Relaxed structures from a DFT study of CHCHCHCHCHC adsorbed on Ni(111)

They can include metastable forms and reference structures, such as a clean host or a free molecule. Learned potentials proposed many of the starting structures, and made any amorphous part.

A slab (C6H5Ni64, net moment 37.6 μB), relaxed in rev-vdW-DF2 with the first 32 atoms held:
75
Lattice="9.8909 0 0 -4.9455 8.5658 0 0 0 22.5" pbc="T T F"
Ni 0 0 6
Ni 2.473 0 6
Ni 4.946 0 6
Ni 7.418 0 6
Ni -1.236 2.141 6
Ni 1.236 2.141 6
Ni 3.709 2.141 6
Ni 6.182 2.141 6
Ni -2.473 4.283 6
Ni 0 4.283 6
Ni 2.473 4.283 6
Ni 4.946 4.283 6
Ni -3.709 6.424 6
Ni -1.236 6.424 6
Ni 1.236 6.424 6
Ni 3.709 6.424 6
Ni 0 1.428 8.019
Ni 2.473 1.428 8.019
Ni 4.946 1.428 8.019
Ni 7.418 1.428 8.019
Ni -1.236 3.569 8.019
Ni 1.236 3.569 8.019
Ni 3.709 3.569 8.019
Ni 6.182 3.569 8.019
Ni -2.473 5.71 8.019
Ni 0 5.71 8.019
Ni 2.473 5.71 8.019
Ni 4.946 5.71 8.019
Ni -3.709 7.852 8.019
Ni -1.236 7.852 8.019
Ni 1.236 7.852 8.019
Ni 3.709 7.852 8.019
Ni 1.224 0.705 10.039
Ni 3.708 0.711 10.023
Ni 6.186 0.726 10.047
Ni 8.662 0.719 10.025
Ni 4.97 2.845 10.048
Ni 0.007 2.853 10.023
Ni 2.479 2.853 10.015
Ni -1.24 4.983 10.035
Ni 1.23 4.989 10.033
Ni 3.721 4.995 10.02
Ni -2.475 7.133 10.021
Ni 0.006 7.138 10.021
Ni 2.475 7.146 10.026
Ni 4.95 7.146 10.042
Ni 7.424 2.84 10.073
Ni 6.201 4.983 10.051
Ni 1.313 2.133 12.007
Ni 3.692 2.136 12.009
Ni 2.484 4.285 12.016
Ni 4.922 4.288 12.015
Ni -3.713 6.432 12.026
Ni 1.233 6.412 12.009
Ni 3.715 6.391 12.012
Ni -1.24 6.452 12.008
Ni -0.043 8.543 12.013
Ni 2.428 8.523 12.047
Ni -2.474 8.553 12.029
Ni -1.129 2.151 12.118
Ni -2.494 4.322 12.125
Ni 0.039 4.319 12.063
Ni 6.11 2.118 12.204
Ni -4.916 8.531 12.162
C 8.648 0.71 13.255
C -1.204 3.511 13.434
H -0.309 3.99 13.932
C 7.535 0.459 14.074
C 6.346 2.799 14.139
C 7.455 3.737 14.105
C 6.393 1.366 14.16
H 5.492 0.899 14.576
H 5.423 3.214 14.558
H 2.55 8.128 14.705
H -2.512 4.58 14.806

A slab (C6H5Ni64, net moment 37 μB), relaxed in rev-vdW-DF2 with the first 32 atoms held:
75
Lattice="9.8909 0 0 -4.9455 8.5658 0 0 0 22.5" pbc="T T F"
Ni 0 0 6
Ni 2.473 0 6
Ni 4.946 0 6
Ni 7.418 0 6
Ni -1.236 2.141 6
Ni 1.236 2.141 6
Ni 3.709 2.141 6
Ni 6.182 2.141 6
Ni -2.473 4.283 6
Ni 0 4.283 6
Ni 2.473 4.283 6
Ni 4.946 4.283 6
Ni -3.709 6.424 6
Ni -1.236 6.424 6
Ni 1.236 6.424 6
Ni 3.709 6.424 6
Ni 0 1.428 8.019
Ni 2.473 1.428 8.019
Ni 4.946 1.428 8.019
Ni 7.418 1.428 8.019
Ni -1.236 3.569 8.019
Ni 1.236 3.569 8.019
Ni 3.709 3.569 8.019
Ni 6.182 3.569 8.019
Ni -2.473 5.71 8.019
Ni 0 5.71 8.019
Ni 2.473 5.71 8.019
Ni 4.946 5.71 8.019
Ni -3.709 7.852 8.019
Ni -1.236 7.852 8.019
Ni 1.236 7.852 8.019
Ni 3.709 7.852 8.019
Ni 3.705 0.709 10.014
Ni 6.205 0.723 9.986
Ni 8.671 0.712 10.013
Ni 0.013 2.86 10.029
Ni 7.424 2.858 10.015
Ni 1.24 4.985 10.045
Ni 3.694 4.98 10.05
Ni 6.172 4.986 10.024
Ni -2.466 7.125 10.049
Ni -0.009 7.128 10.019
Ni 2.461 7.127 10.029
Ni 4.944 7.133 10.024
Ni 1.253 0.72 10.065
Ni 2.487 2.849 10.083
Ni 4.932 2.839 10.05
Ni -1.231 4.999 10.051
Ni 5.048 0.03 11.962
Ni 7.461 0.007 12.007
Ni 8.637 2.111 12.004
Ni 6.22 2.151 12.017
Ni 4.92 4.261 12.039
Ni 7.361 4.26 12.008
Ni 3.704 6.416 12.025
Ni 6.128 6.387 12.01
Ni 1.249 6.477 12.028
Ni 4.93 8.554 12.026
Ni 1.211 2.148 12.079
Ni -0.073 4.244 12.083
Ni -1.273 6.399 12.143
Ni -2.52 8.514 12.105
Ni 3.741 2.089 12.208
Ni 2.482 4.287 12.163
C 3.84 0.535 13.224
C 1.251 3.892 13.553
C -0.008 6.126 13.801
H 0.92 6.766 13.864
H 1.403 2.947 14.12
C 0.178 4.69 14.054
C -1.654 8.153 14.117
C -1.265 6.752 14.168
H -1.95 6.116 14.743
H -0.522 4.232 14.769
H -2.414 8.465 14.846

A slab (C6H5Ni64, net moment 36.8 μB), relaxed in rev-vdW-DF2 with the first 32 atoms held:
75
Lattice="9.8909 0 0 -4.9455 8.5658 0 0 0 22.5" pbc="T T F"
Ni 0 0 6
Ni 2.473 0 6
Ni 4.946 0 6
Ni 7.418 0 6
Ni -1.236 2.141 6
Ni 1.236 2.141 6
Ni 3.709 2.141 6
Ni 6.182 2.141 6
Ni -2.473 4.283 6
Ni 0 4.283 6
Ni 2.473 4.283 6
Ni 4.946 4.283 6
Ni -3.709 6.424 6
Ni -1.236 6.424 6
Ni 1.236 6.424 6
Ni 3.709 6.424 6
Ni 0 1.428 8.019
Ni 2.473 1.428 8.019
Ni 4.946 1.428 8.019
Ni 7.418 1.428 8.019
Ni -1.236 3.569 8.019
Ni 1.236 3.569 8.019
Ni 3.709 3.569 8.019
Ni 6.182 3.569 8.019
Ni -2.473 5.71 8.019
Ni 0 5.71 8.019
Ni 2.473 5.71 8.019
Ni 4.946 5.71 8.019
Ni -3.709 7.852 8.019
Ni -1.236 7.852 8.019
Ni 1.236 7.852 8.019
Ni 3.709 7.852 8.019
Ni 3.713 0.7 10.035
Ni 6.174 0.707 10.035
Ni 8.651 0.706 10.033
Ni 0.012 2.841 10.043
Ni 4.951 2.844 10.027
Ni 7.424 2.845 10.022
Ni 2.477 2.86 10.025
Ni -1.213 4.973 10.041
Ni 1.241 4.994 10.03
Ni 3.705 4.99 10.035
Ni 6.19 4.986 10.02
Ni -2.469 7.132 10.021
Ni 0 7.142 10.043
Ni 2.477 7.148 10.043
Ni 4.948 7.135 10.027
Ni 1.242 0.725 10.051
Ni -1.225 2.134 12.011
Ni 3.716 2.143 12.01
Ni -2.466 4.277 12.025
Ni 4.957 4.298 11.998
Ni -1.257 6.37 12.01
Ni 1.244 6.425 12.008
Ni 3.719 6.427 12.032
Ni 6.174 6.399 12.028
Ni -2.513 8.496 12.016
Ni 4.935 8.538 12.027
Ni 7.437 0.002 12.147
Ni 1.248 2.09 12.126
Ni 6.2 2.18 12.087
Ni 0.011 4.269 12.091
Ni 2.481 4.34 12.097
Ni -0.076 8.503 12.16
C 6.204 0.792 13.266
C 1.45 3.549 13.482
C 3.416 2.023 13.961
C 1.979 2.342 14.043
H 0.58 3.993 14.032
C 5.258 0.247 14.174
C 3.892 0.685 14.2
H 4.116 2.844 14.185
H -1.779 8.527 14.6
H 1.376 1.77 14.765
H 0.585 7.942 14.781

A slab (C6H5Ni64, net moment 36.4 μB), relaxed in rev-vdW-DF2 with the first 32 atoms held:
75
Lattice="9.8909 0 0 -4.9455 8.5658 0 0 0 22.5" pbc="T T F"
Ni 0 0 6
Ni 2.473 0 6
Ni 4.946 0 6
Ni 7.418 0 6
Ni -1.236 2.141 6
Ni 1.236 2.141 6
Ni 3.709 2.141 6
Ni 6.182 2.141 6
Ni -2.473 4.283 6
Ni 0 4.283 6
Ni 2.473 4.283 6
Ni 4.946 4.283 6
Ni -3.709 6.424 6
Ni -1.236 6.424 6
Ni 1.236 6.424 6
Ni 3.709 6.424 6
Ni 0 1.428 8.019
Ni 2.473 1.428 8.019
Ni 4.946 1.428 8.019
Ni 7.418 1.428 8.019
Ni -1.236 3.569 8.019
Ni 1.236 3.569 8.019
Ni 3.709 3.569 8.019
Ni 6.182 3.569 8.019
Ni -2.473 5.71 8.019
Ni 0 5.71 8.019
Ni 2.473 5.71 8.019
Ni 4.946 5.71 8.019
Ni -3.709 7.852 8.019
Ni -1.236 7.852 8.019
Ni 1.236 7.852 8.019
Ni 3.709 7.852 8.019
Ni 3.703 0.698 10.039
Ni 6.197 0.714 10.016
Ni 8.674 0.71 10.028
Ni 2.464 2.838 10.039
Ni 4.946 2.85 10.022
Ni 7.424 2.865 10.031
Ni -1.234 4.994 10.013
Ni 1.224 4.98 10.049
Ni 3.702 4.991 10.03
Ni 6.178 5.008 10.027
Ni 0.022 7.137 9.997
Ni 2.488 7.133 10.021
Ni 1.243 0.7 10.055
Ni 0.012 2.858 10.067
Ni -2.468 7.139 10.052
Ni 4.965 7.136 10.056
Ni 5 0.007 12
Ni 3.727 2.143 12.017
Ni 6.17 2.119 12.016
Ni 8.62 2.114 12.002
Ni 2.457 4.253 12.033
Ni 4.9 4.258 12.008
Ni 1.293 6.424 12.015
Ni 3.708 6.407 12.025
Ni -1.139 6.453 12.011
Ni 2.47 8.553 12.024
Ni 1.224 2.104 12.128
Ni 7.346 4.254 12.057
Ni 6.156 6.399 12.134
Ni 4.905 8.547 12.133
Ni -0.003 4.271 12.189
Ni -2.397 8.545 12.155
C -1.301 5.055 13.222
C 0.715 0.88 13.6
C -2.468 5.152 14.021
C -2.415 7.664 14.032
C 1.995 0.428 14.094
C -3.201 6.424 14.06
H 0.129 1.536 14.269
H -1.385 7.562 14.401
H 5.753 6.444 14.632
H 2.585 1.147 14.68
H 7.12 4.351 14.707

A slab (C6H5Ni64, net moment 37.1 μB), relaxed in rev-vdW-DF2 with the first 32 atoms held:
75
Lattice="9.8909 0 0 -4.9455 8.5658 0 0 0 22.5" pbc="T T F"
Ni 0 0 6
Ni 2.473 0 6
Ni 4.946 0 6
Ni 7.418 0 6
Ni -1.236 2.141 6
Ni 1.236 2.141 6
Ni 3.709 2.141 6
Ni 6.182 2.141 6
Ni -2.473 4.283 6
Ni 0 4.283 6
Ni 2.473 4.283 6
Ni 4.946 4.283 6
Ni -3.709 6.424 6
Ni -1.236 6.424 6
Ni 1.236 6.424 6
Ni 3.709 6.424 6
Ni 0 1.428 8.019
Ni 2.473 1.428 8.019
Ni 4.946 1.428 8.019
Ni 7.418 1.428 8.019
Ni -1.236 3.569 8.019
Ni 1.236 3.569 8.019
Ni 3.709 3.569 8.019
Ni 6.182 3.569 8.019
Ni -2.473 5.71 8.019
Ni 0 5.71 8.019
Ni 2.473 5.71 8.019
Ni 4.946 5.71 8.019
Ni -3.709 7.852 8.019
Ni -1.236 7.852 8.019
Ni 1.236 7.852 8.019
Ni 3.709 7.852 8.019
Ni 1.236 0.705 10.037
Ni 3.709 0.702 10.036
Ni 6.19 0.706 10.023
Ni 0.012 2.84 10.039
Ni 2.471 2.849 10.036
Ni 7.434 2.848 10.026
Ni 4.957 2.853 10.017
Ni -1.228 4.994 10.03
Ni 1.24 4.995 10.018
Ni 3.714 5.003 10.023
Ni 6.193 5 10.023
Ni -2.463 7.139 10.04
Ni 2.472 7.143 10.026
Ni 4.949 7.153 10.041
Ni 8.667 0.721 10.062
Ni -0.018 7.12 10.055
Ni 7.428 0 12.035
Ni 6.165 2.112 12.013
Ni 3.753 2.158 12.011
Ni 2.49 4.287 12.024
Ni 4.912 4.275 12.007
Ni 7.347 4.271 12.047
Ni 1.249 6.415 12.018
Ni 3.688 6.431 12.022
Ni 6.131 6.407 12.011
Ni 0.043 8.558 12.016
Ni 2.538 0.028 12.097
Ni 1.294 2.127 12.086
Ni 0.068 4.267 12.055
Ni 9.873 0.023 12.156
Ni 8.645 2.143 12.153
Ni -1.24 6.402 12.155
C -1.178 3.636 13.247
C 1.195 0.558 13.531
H 6.13 6.381 13.82
C -2.726 6.852 13.839
C -1.975 4.471 14.045
H 1.059 1.523 14.076
C -1.654 5.93 14.08
C -2.732 8.282 14.081
H -0.75 6.262 14.607
H 7.158 4.072 14.733
H 2.942 0.125 14.793
